Relaxed structures from a DFT study of the aqueous equilibrium [CoF2(H2O)4]⁺ ⇌ [CoF2(OH)(H2O)3] + H⁺

They can include metastable forms and fragments. Learned potentials proposed many of the starting structures.

A dissolved species (1 Co, 2 F, 8 H and 4 O atoms, charge +1, singlet), relaxed in B3LYP-D4 in a continuum of water:
15
pbc="F F F"
Co -0.034 -0.123 0.044
F 1.384 -0.884 -0.828
F -1.445 0.663 0.906
O 0.308 -1.216 1.593
O -1.181 -1.536 -0.587
O 1.124 1.235 0.751
O -0.425 0.9 -1.535
H -0.376 -1.04 2.267
H 1.157 -0.99 2.016
H -1.91 -1.199 -1.14
H -0.669 -2.137 -1.161
H 1.764 1.565 0.094
H 0.611 2.009 1.05
H 0.345 0.924 -2.132
H -0.652 1.827 -1.34

A dissolved species (1 Co, 2 F, 8 H and 4 O atoms, charge +1, singlet), relaxed in B3LYP-D4 in a continuum of water:
15
pbc="F F F"
Co 0.055 0.085 -0.007
F -0.496 -0.182 1.717
F 0.593 0.334 -1.738
O 1.071 1.625 0.55
O -1.474 1.219 -0.291
O -0.964 -1.443 -0.569
O 1.634 -0.968 0.306
H -0.537 -1.922 -1.304
H 1.441 -1.872 0.615
H 0.717 2.452 0.172
H -2.002 0.944 -1.063
H -1.085 -2.089 0.151
H 2.119 -1.069 -0.535
H 1.001 1.727 1.517
H -2.07 1.158 0.479

A dissolved species (1 Co, 2 F, 8 H and 4 O atoms, charge +1, singlet), relaxed in B3LYP-D4 in a continuum of water:
15
pbc="F F F"
Co 0.093 -0.03 0.116
F -0.467 -1.756 -0.107
F 0.643 1.7 0.328
O 1.912 -0.64 0.303
O -0.091 -0.211 2.025
O -1.728 0.571 0.003
O 0.35 0.122 -1.783
H -0.218 -0.502 -2.27
H -2.268 -0.005 -0.568
H -0.846 -0.783 2.257
H 2.013 -1.532 -0.078
H -0.271 0.653 2.439
H 2.538 -0.069 -0.179
H -1.794 1.469 -0.369
H 0.133 1.012 -2.117

A dissolved species (1 Co, 2 F, 8 H and 4 O atoms, charge +1, singlet), relaxed in B3LYP-D4 in a continuum of water:
15
pbc="F F F"
Co -0.001 0 0.001
F -0.455 -0.511 1.696
F 0.453 0.511 -1.694
O 0.978 1.499 0.709
O -1.618 1.038 -0.108
O -0.979 -1.5 -0.707
O 1.617 -1.039 0.112
H -0.603 -1.817 -1.55
H 1.515 -1.813 0.695
H 1.019 2.235 0.071
H -1.907 1.345 0.771
H -0.966 -2.262 -0.099
H 1.886 -1.385 -0.759
H 0.569 1.861 1.517
H -1.507 1.837 -0.655

A dissolved species (1 Co, 2 F, 8 H and 4 O atoms, charge +1, singlet), relaxed in B3LYP-D4 in a continuum of water:
15
pbc="F F F"
Co 0.154 -0.075 0.244
F 0.7 -1.707 0.825
F 1.441 0.806 1.174
O -1.031 0.091 1.756
O -0.493 1.649 -0.392
O 1.326 -0.215 -1.272
O -1.268 -0.984 -0.725
H 2.116 0.337 -1.117
H -0.565 0.565 2.47
H 0.05 2.357 0
H -1.346 -0.721 -1.66
H -0.412 1.761 -1.357
H 1.657 -1.131 -1.339
H -1.089 -1.943 -0.731
H -1.239 -0.789 2.122

A dissolved species (1 Co, 2 F, 8 H and 4 O atoms, charge +1, singlet), relaxed in B3LYP-D4 in a continuum of water:
15
pbc="F F F"
Co -0.133 0.008 0.03
F -0.514 -1.2 -1.289
F 0.273 1.216 1.343
O 1.289 -1.121 0.656
O -1.615 1.102 -0.535
O 1.019 0.949 -1.187
O -1.36 -0.881 1.219
H 1.817 1.303 -0.753
H -1.352 -0.431 2.084
H -2.058 0.676 -1.293
H 1.947 -0.613 1.166
H -1.094 -1.802 1.397
H -1.322 1.974 -0.857
H 1.776 -1.554 -0.069
H 1.328 0.372 -1.91

A dissolved species (1 Co, 2 F, 8 H and 4 O atoms, charge +1, singlet), relaxed in B3LYP-D4 in a continuum of water:
15
pbc="F F F"
Co 0.099 -0.028 0.053
F 1.655 0.861 -0.309
F -1.467 -0.909 0.396
O -0.232 1.108 1.57
O 1.047 -1.251 1.203
O 0.472 -1.227 -1.405
O -0.853 1.194 -1.083
H -1.126 0.933 1.918
H -0.215 2.055 1.336
H 1.437 -0.801 1.975
H 0.424 -1.908 1.566
H 1.135 -0.837 -2.004
H -0.312 -1.421 -1.951
H -0.36 1.416 -1.894
H -1.704 0.815 -1.37

A dissolved species (1 Co, 2 F, 8 H and 4 O atoms, charge +1, singlet), relaxed in B3LYP-D4 in a continuum of water:
15
pbc="F F F"
Co 0.001 0.003 0.003
F -0.418 -1.418 -1.07
F 0.421 1.424 1.074
O 1.589 -0.905 0.597
O -1.587 0.914 -0.589
O 0.996 0.806 -1.435
O -0.994 -0.799 1.44
H 1.74 1.335 -1.095
H -1.72 -1.352 1.097
H -1.845 0.626 -1.485
H 1.463 -1.872 0.613
H -1.409 -0.125 2.01
H -1.447 1.877 -0.643
H 1.823 -0.646 1.507
H 1.385 0.132 -2.022

A dissolved species (1 Co, 2 F, 8 H and 4 O atoms, charge +1, quintet), relaxed in B3LYP-D4 in a continuum of water:
15
pbc="F F F"
Co -0.017 0.051 -0.069
F -0.436 -1.349 -1.137
F 0.423 1.287 1.179
O 1.677 -1.061 0.558
O -1.601 1.204 -0.758
O 1.172 0.934 -1.526
O -1.316 -0.788 1.383
H 0.995 1.876 -1.692
H -1.047 -0.583 2.295
H -2.476 0.851 -0.518
H 1.955 -0.852 1.467
H -1.366 -1.759 1.339
H -1.624 1.34 -1.721
H 1.536 -2.023 0.543
H 2.126 0.872 -1.343

A dissolved species (1 Co, 2 F, 8 H and 4 O atoms, charge +1, quintet), relaxed in B3LYP-D4 in a continuum of water:
15
pbc="F F F"
Co 0.081 0.119 0.071
F -0.16 -1.294 -1.042
F 0.339 1.379 1.341
O 1.807 -0.852 0.822
O -1.542 1.157 -0.717
O 1.304 1.117 -1.282
O -1.17 -0.889 1.456
H 2.168 0.692 -1.423
H -1.675 -1.613 1.048
H -2.405 0.783 -0.467
H 1.748 -1.046 1.773
H -1.832 -0.318 1.883
H -1.556 1.228 -1.688
H 1.967 -1.711 0.394
H 0.925 1.248 -2.169

A dissolved species (1 Co, 2 F, 8 H and 4 O atoms, charge +1, quintet), relaxed in B3LYP-D4 in a continuum of water:
15
pbc="F F F"
Co 0.077 -0.003 0.088
F 1.539 0.967 -0.34
F -1.475 -0.867 0.419
O -0.288 1.265 1.735
O 1.161 -1.218 1.378
O 0.523 -1.381 -1.444
O -1.025 1.272 -1.204
H -1.235 1.393 1.916
H 0.077 2.16 1.62
H 0.88 -1.173 2.308
H 1.161 -2.162 1.141
H 1.13 -1.027 -2.118
H -0.259 -1.687 -1.936
H -0.487 1.632 -1.93
H -1.778 0.83 -1.633

A dissolved species (1 Co, 2 F, 8 H and 4 O atoms, charge +1, quintet), relaxed in B3LYP-D4 in a continuum of water:
15
pbc="F F F"
Co -0.042 -0.072 0.034
F 1.508 -0.728 -0.635
F -1.513 0.795 0.635
O 0.078 -1.239 1.749
O 1.106 1.416 1.015
O -1.149 -1.596 -0.843
O -0.235 1.031 -1.767
H 0.197 -2.192 1.592
H 0.795 -0.977 2.353
H 0.658 2.278 1.057
H 1.958 1.587 0.578
H -1.788 -2.035 -0.255
H -1.656 -1.308 -1.622
H 0.599 1.087 -2.264
H -0.518 1.952 -1.629

A dissolved species (1 Co, 2 F, 8 H and 4 O atoms, charge +1, quintet), relaxed in B3LYP-D4 in a continuum of water:
15
pbc="F F F"
Co -0.06 -0.087 -0.116
F 1.195 0.941 0.696
F -1.223 -1.279 -0.818
O -1.594 1.253 0.312
O -0.336 -1.059 1.748
O 1.491 -1.423 -0.663
O 0.187 0.863 -1.948
H -1.462 2.155 -0.028
H -1.268 -1.185 1.993
H 1.063 0.73 -2.351
H 1.327 -2.334 -0.364
H 0.067 -0.575 2.489
H 2.349 -1.176 -0.277
H -1.779 1.352 1.262
H 0.042 1.825 -1.935

A dissolved species (1 Co, 2 F, 8 H and 4 O atoms, charge +1, quintet), relaxed in B3LYP-D4 in a continuum of water:
15
pbc="F F F"
Co 0.069 0.136 0.022
F -0.591 -1.551 0.105
F 0.832 1.769 -0.085
O 1.38 -0.501 -1.509
O 1.489 -0.38 1.496
O -1.348 0.688 -1.422
O -1.213 0.79 1.534
H 1.363 -1.284 1.831
H 1.286 -1.448 -1.712
H -0.925 0.538 2.428
H -2.078 1.232 -1.08
H -2.129 0.472 1.452
H 2.403 -0.353 1.165
H -1.77 -0.066 -1.87
H 1.231 -0.04 -2.353

A dissolved species (1 Co, 2 F, 8 H and 4 O atoms, charge +1, quintet), relaxed in B3LYP-D4 in a continuum of water:
15
pbc="F F F"
Co -0.019 0.038 -0.081
F -0.425 -1.359 -1.156
F 0.423 1.281 1.161
O 1.672 -1.072 0.554
O -1.605 1.19 -0.771
O 1.163 0.93 -1.542
O -1.32 -0.8 1.368
H 1.025 1.886 -1.652
H -1.169 -0.429 2.254
H -2.479 0.857 -0.501
H 1.964 -0.838 1.452
H -1.222 -1.763 1.469
H -1.647 1.296 -1.737
H 1.522 -2.033 0.572
H 2.118 0.816 -1.391

A dissolved species (1 Co, 2 F, 8 H and 4 O atoms, charge +1, singlet), relaxed in B3LYP-D4 in a continuum of water:
15
pbc="F F F"
Co 0.075 -0.041 0.101
F -0.412 -1.778 -0.21
F 0.545 1.704 0.389
O 1.909 -0.594 0.311
O -0.128 -0.303 1.998
O -1.763 0.504 -0.018
O 0.367 0.182 -1.785
H -0.069 -0.53 -2.289
H -2.232 0.107 -0.775
H -1.055 -0.469 2.249
H 1.964 -1.563 0.214
H 0.129 0.514 2.465
H 2.48 -0.226 -0.388
H -1.826 1.47 -0.129
H 0.017 1.023 -2.133

A dissolved species (1 Co, 2 F, 8 H and 4 O atoms, charge +1, singlet), relaxed in B3LYP-D4 in a continuum of water:
15
pbc="F F F"
Co 0.098 -0.012 0.117
F -0.474 -1.735 -0.104
F 0.663 1.713 0.327
O 1.915 -0.629 0.306
O -0.09 -0.193 2.026
O -1.724 0.588 0.003
O 0.356 0.141 -1.781
H -0.238 -0.454 -2.274
H -2.288 -0.12 -0.363
H -0.796 -0.825 2.256
H 2.029 -1.498 -0.121
H -0.34 0.655 2.437
H 2.544 -0.029 -0.135
H -1.833 1.356 -0.587
H 0.178 1.042 -2.108

A dissolved species with 12 outer waters (1 Co, 2 F, 32 H and 16 O atoms, charge +1, quintet), relaxed in B3LYP-D4 in a continuum of water:
51
pbc="F F F"
Co -1.027 -0.171 -0.61
F -1.23 -1.659 -1.665
F -0.804 1.235 0.565
O 0.632 -1.075 0.338
O -2.591 0.769 -1.539
O 0.216 0.654 -2.041
O -2.323 -1.044 0.8
H 0.388 1.63 -1.964
H -2.069 -0.781 1.733
H -3.436 0.688 -1.026
H 0.798 -0.766 1.27
H -2.27 -2.044 0.776
H -2.449 1.739 -1.744
H 0.588 -2.066 0.376
H 1.102 0.203 -2.046
O 0.562 -3.78 0.144
H 1.234 -4.334 0.569
H 0.794 -3.738 -0.82
O -2.126 -3.703 0.7
H -1.163 -3.851 0.54
H -2.316 -4.137 1.546
O 2.355 2.12 2.852
H 1.83 2.646 2.202
H 2.269 2.596 3.692
O 5.047 -0.046 -1.919
H 5.229 0.788 -1.457
H 5.666 -0.681 -1.523
O -1.616 -0.307 3.26
H -0.629 -0.29 3.223
H -1.837 -0.966 3.936
O 0.766 3.342 0.944
H 0.129 2.593 0.879
H 0.261 4.077 1.326
O 2.424 -0.863 -1.791
H 3.364 -0.563 -1.788
H 2.141 -0.948 -0.859
O 1.096 -0.268 2.859
H 1.575 0.605 2.903
H 1.635 -0.895 3.366
O 0.934 -3.145 -2.484
H 0.095 -2.653 -2.375
H 1.611 -2.443 -2.372
O 0.576 3.313 -1.79
H 1.236 3.791 -2.315
H 0.783 3.484 -0.84
O -4.699 0.138 0.04
H -4.982 0.807 0.683
H -3.993 -0.375 0.496
O -2.162 3.342 -2.057
H -1.181 3.44 -2.041
H -2.431 3.595 -2.953

A dissolved species with 12 outer waters (1 Co, 2 F, 32 H and 16 O atoms, charge +1, singlet), relaxed in B3LYP-D4 in a continuum of water:
51
pbc="F F F"
Co 0.552 -0.347 0.057
F -0.239 -2.035 0.188
F 1.35 1.3 -0.159
O 2.317 -1.121 -0.036
O 0.787 -0.221 1.952
O -1.16 0.49 0.219
O 0.37 -0.524 -1.854
H -0.376 -1.117 -2.047
H -1.96 -0.075 0.008
H 0.36 -0.967 2.482
H 2.297 -2.107 0.043
H 0.405 0.628 2.327
H 2.788 -0.89 -0.897
H -1.262 1.345 -0.292
H 0.182 0.345 -2.334
O -0.124 2.042 3.036
H -1.086 2.021 3.15
H 0.037 2.714 2.33
O 0.475 3.558 0.826
H 1.137 4.265 0.824
H 0.92 2.756 0.449
O 1.537 -4.161 3.178
H 2.387 -3.97 3.603
H 1.711 -4.086 2.211
O -3.407 -0.882 -0.121
H -3.231 -1.623 0.505
H -3.526 -1.304 -0.985
O 2.752 1.995 -3.069
H 3.046 2.236 -3.96
H 1.768 1.988 -3.115
O 1.756 -3.741 0.449
H 0.865 -3.357 0.286
H 1.869 -4.455 -0.197
O -2.333 -2.729 1.637
H -2.544 -3.67 1.54
H -1.544 -2.572 1.065
O -0.257 -2.088 3.485
H 0.371 -2.85 3.429
H -1.071 -2.395 3.034
O 3.643 -0.436 -2.206
H 3.508 -1.067 -2.929
H 3.315 0.433 -2.555
O -0.017 1.768 -3.05
H -0.508 1.756 -3.886
H -0.576 2.27 -2.398
O -1.409 2.833 -1.029
H -0.853 3.363 -0.414
H -2.311 3.236 -1.042
O -3.911 3.937 -1.056
H -4.209 4.191 -1.944
H -4.591 3.322 -0.738

A dissolved species (1 Co, 2 F, 7 H and 4 O atoms, singlet), relaxed in B3LYP-D4 in a continuum of water:
14
pbc="F F F"
Co -0.121 0.047 -0.07
F 1.592 0.389 -0.677
F -1.8 -0.311 0.619
O -0.457 1.945 0.159
O -0.799 0.124 -1.784
O 0.595 0.016 1.801
O 0.239 -1.85 -0.25
H -1.257 2.042 0.707
H -0.708 2.293 -0.717
H -0.022 0.243 -2.353
H 0.3 -0.761 2.305
H 1.566 -0.032 1.786
H 1.166 -1.954 -0.537
H -0.295 -2.191 -0.99

A dissolved species (1 Co, 2 F, 7 H and 4 O atoms, singlet), relaxed in B3LYP-D4 in a continuum of water:
14
pbc="F F F"
Co -0.162 0.029 -0.044
F 1.527 0.395 -0.701
F -1.814 -0.354 0.695
O -0.51 1.927 0.156
O -0.891 0.066 -1.738
O 0.573 0.032 1.82
O 0.209 -1.869 -0.203
H -1.081 2.182 -0.592
H 0.322 2.415 0.017
H -0.143 0.245 -2.329
H -0.126 -0.291 2.416
H 1.321 -0.578 1.941
H 1.125 -1.973 -0.521
H -0.35 -2.225 -0.918

A dissolved species (1 Co, 2 F, 7 H and 4 O atoms, singlet), relaxed in B3LYP-D4 in a continuum of water:
14
pbc="F F F"
Co 0.046 0.223 -0.094
F 0.567 0.717 -1.828
F -0.516 1.919 0.313
O 0.714 -1.577 -0.504
O -0.451 -0.392 1.589
O -1.693 -0.25 -0.807
O 1.81 0.667 0.574
H 0.05 -2.268 -0.335
H 0.899 -1.615 -1.46
H -0.82 0.377 2.049
H -2.373 -0.197 -0.111
H -1.962 0.382 -1.498
H 1.839 0.375 1.504
H 1.89 1.637 0.609

A dissolved species (1 Co, 2 F, 7 H and 4 O atoms, singlet), relaxed in B3LYP-D4 in a continuum of water:
14
pbc="F F F"
Co 0.22 -0.253 -0.172
F 0.428 -2.057 0.297
F 1.648 -0.292 -1.322
O 1.415 0.254 1.266
O -1.312 -0.199 1.051
O -0.1 1.541 -0.551
O -0.962 -0.77 -1.624
H 0.595 1.81 -1.171
H -1.485 0.703 1.374
H -1.736 -1.266 -1.302
H 1.431 1.229 1.294
H -1.32 0.053 -2.005
H -1.145 -0.742 1.841
H 2.322 -0.011 1.024

A dissolved species (1 Co, 2 F, 7 H and 4 O atoms, singlet), relaxed in B3LYP-D4 in a continuum of water:
14
pbc="F F F"
Co 0.316 0.088 -0.211
F 1.414 1.55 -0.026
F 0.779 -0.153 -1.969
O -0.963 -1.392 -0.361
O -1.142 1.341 -0.793
O -0.234 0.345 1.655
O 1.598 -1.113 0.353
H -0.496 -2.187 -0.044
H -1.137 -1.561 -1.305
H -0.739 2.212 -0.954
H -1.806 1.493 -0.099
H 0.065 -0.398 2.209
H 0.25 1.122 1.99
H 2.094 -1.347 -0.447

A dissolved species (1 Co, 2 F, 7 H and 4 O atoms, singlet), relaxed in B3LYP-D4 in a continuum of water:
14
pbc="F F F"
Co -0.246 -0.219 -0.314
F -0.643 -0.68 -2.044
F -1.222 -1.65 0.41
O 0.143 0.324 1.531
O 0.768 1.228 -0.894
O 1.316 -1.368 -0.374
O -1.834 0.901 -0.291
H 0.807 1.149 -1.859
H 0.206 -0.445 2.124
H -2.151 1.045 0.619
H 1.3 -2.016 0.353
H 0.991 0.795 1.604
H 2.129 -0.845 -0.253
H -1.564 1.781 -0.612

A dissolved species (1 Co, 2 F, 7 H and 4 O atoms, quintet), relaxed in B3LYP-D4 in a continuum of water:
14
pbc="F F F"
Co -0.431 0.042 0.423
F -0.397 -1.799 0.75
F -1.67 0.488 1.797
O -0.083 1.742 -0.142
O 1.238 0.11 1.818
O 0.902 -0.63 -1.242
O -2.081 -0.281 -0.906
H 1.897 0.782 1.575
H 1.131 -1.551 -1.031
H 0.551 1.881 -0.864
H -1.804 -0.335 -1.836
H -2.724 0.447 -0.874
H 1.721 -0.733 1.822
H 1.751 -0.161 -1.29

A dissolved species (1 Co, 2 F, 5 H and 3 O atoms, quintet), relaxed in B3LYP-D4 in a continuum of water:
11
pbc="F F F"
Co -0.066 -0.272 -0.047
F 1.143 -1.488 -0.753
F -1.822 -0.851 -0.22
O 0.392 1.287 0.735
O -0.218 0.589 -1.968
O 0.037 -1.306 1.79
H 0.459 2.061 0.151
H 0.613 0.955 -2.317
H -0.874 1.302 -2.049
H -0.579 -0.98 2.468
H 0.914 -1.298 2.208

A dissolved species (1 Co, 2 F, 3 H and 2 O atoms, quintet), relaxed in B3LYP-D4 in a continuum of water:
8
pbc="F F F"
Co -0.729 -0.035 0.132
F -1.177 -1.761 -0.291
F -1.517 0.315 1.731
O 1.197 -0.341 0.65
O -0.715 1.226 -1.12
H 1.703 0.438 0.941
H 1.751 -0.8 -0.007
H -0.513 0.959 -2.035

A dissolved species (1 Co, 2 F, 5 H and 3 O atoms, quintet), relaxed in B3LYP-D4 in a continuum of water:
11
pbc="F F F"
Co 0.121 -0.198 0.172
F -0.733 -1.667 0.909
F 1.691 0.211 1.08
O -0.453 0.734 -1.262
O 1.224 -1.523 -1.045
O -0.929 1.029 1.534
H -0.979 1.531 -1.079
H 0.686 -2.023 -1.681
H 1.922 -1.096 -1.571
H -1.893 1.038 1.41
H -0.656 1.962 1.534

A dissolved species with 12 outer waters (1 Co, 2 F, 31 H and 16 O atoms, quintet), relaxed in B3LYP-D4 in a continuum of water:
50
pbc="F F F"
Co -0.313 0.103 0.372
F -0.678 -1.532 1.247
F -1.285 1.098 1.78
O 0.107 1.62 -0.539
O 1.441 0.141 1.578
O 0.772 -1.055 -1.106
O -2.069 -0.257 -0.81
H 2.054 0.815 1.201
H 0.963 -1.997 -0.86
H 0.341 1.598 -1.501
H -1.794 -0.274 -1.757
H -2.792 0.431 -0.746
H 1.922 -0.729 1.539
H 1.648 -0.632 -1.291
O -0.822 -0.586 -3.247
H -0.176 -0.975 -2.611
H -1.058 -1.294 -3.865
O 3.046 0.328 -1.677
H 3.909 -0.077 -1.85
H 3.184 0.977 -0.955
O 0.976 1.581 -3.178
H 0.384 0.854 -3.461
H 1.793 1.133 -2.88
O -3.801 1.791 2.06
H -2.842 1.543 2.009
H -3.812 2.693 2.414
O -4.029 1.552 -0.632
H -4.07 1.702 0.348
H -4.884 1.161 -0.868
O -0.069 2.991 3.189
H -0.478 2.26 2.663
H -0.159 2.716 4.113
O 2.468 3.796 2.547
H 3.061 3.495 3.253
H 1.567 3.486 2.819
O 1.276 -3.625 -0.422
H 0.372 -3.945 -0.161
H 1.613 -4.239 -1.091
O 2.666 2.259 0.297
H 2.698 2.86 1.083
H 1.734 2.294 -0.016
O 2.679 -2.271 1.55
H 2.262 -2.826 0.852
H 3.619 -2.232 1.316
O -1.213 -4.015 0.529
H -1.043 -3.127 0.925
H -1.918 -3.81 -0.125
O -3.201 -2.852 -1.067
H -3.208 -2.981 -2.027
H -2.842 -1.946 -0.941

A dissolved species with 12 outer waters (1 Co, 2 F, 31 H and 16 O atoms, singlet), relaxed in B3LYP-D4 in a continuum of water:
50
pbc="F F F"
Co -0.09 1.034 0.67
F 1.666 1.551 0.295
F -1.849 0.541 1.075
O -0.517 2.807 1.361
O -0.602 1.521 -1.069
O 0.496 0.55 2.482
O 0.279 -0.768 0.154
H -1.075 3.305 0.709
H 0.314 3.341 1.487
H 0.216 1.651 -1.572
H -0.063 -0.19 2.853
H 1.41 0.153 2.413
H 1.219 -0.974 -0.13
H -0.356 -1.183 -0.492
O -3.995 1.612 -0.194
H -3.615 2.47 -0.462
H -3.258 1.206 0.314
O -2.558 -1.978 1.322
H -3.502 -2.048 1.534
H -2.379 -1.011 1.209
O 2.768 -1.411 -0.428
H 2.742 -2.268 -0.926
H 3.055 -0.71 -1.058
O -1.568 -2.046 -1.294
H -2.044 -1.289 -1.73
H -2.065 -2.228 -0.467
O 2.93 -0.591 2.23
H 2.953 -0.972 1.322
H 3.051 -1.345 2.826
O -0.902 -1.518 3.523
H -1.495 -1.851 2.81
H -0.287 -2.245 3.702
O -2.577 0.238 -2.329
H -1.789 0.703 -1.931
H -3.307 0.574 -1.771
O -2.053 3.675 -0.704
H -1.497 2.913 -1.045
H -1.813 4.449 -1.235
O 3.102 0.912 -1.861
H 3.956 1.368 -1.814
H 2.58 1.26 -1.101
O 2.535 -3.785 -1.724
H 1.6 -3.854 -2.047
H 3.083 -3.853 -2.521
O 1.953 3.847 1.601
H 2.165 4.603 1.033
H 2.132 3.05 1.053
O -0.083 -3.997 -2.501
H -0.654 -3.29 -2.111
H -0.212 -3.927 -3.459
